Relaxed surfaces of NiSi2 (Fm-3m)

Miller indices refer to the conventional cell with roughly a = 5.4 Å. A slab's termination, or an adsorbate's site, needn't be the most stable one. Unless it was free, the lattice is the bulk crystal's, which may come from another functional.

A (111) slab (3 Ni and 6 Si atoms), relaxed in RPBE:
9
Lattice="3.8744 0 0 -1.9372 3.3554 0 0 0 21.8887" pbc="T T F"
Si 1.937 1.118 7.119
Ni 0 0 7.827
Si 0 2.237 8.549
Si 0 0 10.158
Ni 0 2.237 10.944
Si 1.937 1.118 11.731
Si 0 2.237 13.339
Ni 1.937 1.118 14.061
Si 0 0 14.77

A (111) slab with O added as an adsorbate (9 Ni, 1 O and 18 Si atoms), relaxed in RPBE with the first 15 atoms held:
28
Lattice="0 6.7107 0 -5.8117 3.3554 0 0 0 21.8887" pbc="T T F"
Si -1.937 1.118 5.869
Si -3.874 4.474 5.869
Si 0 4.474 5.869
Ni 0 0 6.577
Ni -1.937 3.355 6.577
Ni -3.874 6.711 6.577
Si -3.874 2.237 7.299
Si 0 2.237 7.299
Si -1.937 5.592 7.299
Si 0 0 8.908
Si -1.937 3.355 8.908
Si -3.874 6.711 8.908
Ni -3.874 2.237 9.694
Ni 0 2.237 9.694
Ni -1.937 5.592 9.694
Si -1.933 1.125 10.517
Si -5.804 7.829 10.517
Si -3.88 4.471 10.56
Si -3.842 2.242 12.089
Si -5.791 5.617 12.089
Si -1.978 5.569 12.089
Ni -1.896 1.111 12.823
Ni -5.797 7.869 12.823
Ni -3.855 4.485 12.886
Si -1.871 3.351 13.618
Si -3.845 6.77 13.618
Si -0.062 6.675 13.711
O -4.802 3.939 14.735

A (111) slab with O added as an adsorbate (9 Ni, 1 O and 18 Si atoms), relaxed in RPBE with the first 15 atoms held:
28
Lattice="0 6.7107 0 -5.8117 3.3554 0 0 0 21.8887" pbc="T T F"
Si -1.937 1.118 5.869
Si -3.874 4.474 5.869
Si 0 4.474 5.869
Ni 0 0 6.577
Ni -1.937 3.355 6.577
Ni -3.874 6.711 6.577
Si -3.874 2.237 7.299
Si 0 2.237 7.299
Si -1.937 5.592 7.299
Si 0 0 8.908
Si -1.937 3.355 8.908
Si -3.874 6.711 8.908
Ni -3.874 2.237 9.694
Ni 0 2.237 9.694
Ni -1.937 5.592 9.694
Si -1.935 1.117 10.538
Si -3.877 4.473 10.538
Si 0 4.476 10.539
Si -3.881 2.242 12.131
Si 0 2.231 12.132
Si -1.93 5.597 12.131
Ni -1.944 1.124 12.813
Ni -3.868 4.479 12.813
Ni 0 4.467 12.814
Si -1.938 3.356 13.622
Si -3.874 6.711 13.622
Si 0 0.001 13.803
O 0 0.019 15.36

A (110) slab (4 Ni and 8 Si atoms), relaxed in RPBE:
12
Lattice="3.8744 0 0 0 5.4793 0 0 0 19.7917" pbc="T T F"
Ni 0 0 7
Si 1.937 1.463 6.997
Si 1.937 4.016 6.997
Si 0 1.375 8.851
Si 0 4.104 8.851
Ni 1.937 2.74 9.055
Ni 0 0 10.736
Si 1.937 1.364 10.94
Si 1.937 4.115 10.94
Si 0 1.277 12.794
Ni 1.937 2.74 12.791
Si 0 4.203 12.794

A (110) slab with O added as an adsorbate (8 Ni, 1 O and 16 Si atoms), relaxed in RPBE with the first 12 atoms held:
25
Lattice="3.8744 5.4793 0 -3.8744 5.4793 0 0 0 19.7917" pbc="T T F"
Si -1.937 4.016 5.747
Si 1.937 4.016 5.747
Si -1.937 6.942 5.747
Si 1.937 6.942 5.747
Ni 0 0 5.75
Ni 0 5.479 5.75
Si 0 1.375 7.601
Si 0 4.104 7.601
Si 0 6.854 7.601
Si 0 9.583 7.601
Ni -1.937 2.74 7.805
Ni 1.937 2.74 7.805
Ni -0.005 5.479 9.499
Ni 3.87 5.479 9.485
Si -1.93 4.134 9.68
Si 1.921 4.134 9.68
Si -1.93 6.825 9.68
Si 1.921 6.825 9.68
Si -0.007 1.376 11.481
Ni 1.931 2.739 11.502
Ni 1.931 8.22 11.502
Si -0.007 9.582 11.481
Si -0.005 4.186 11.582
Si -0.005 6.772 11.582
O 3.865 5.479 12.498
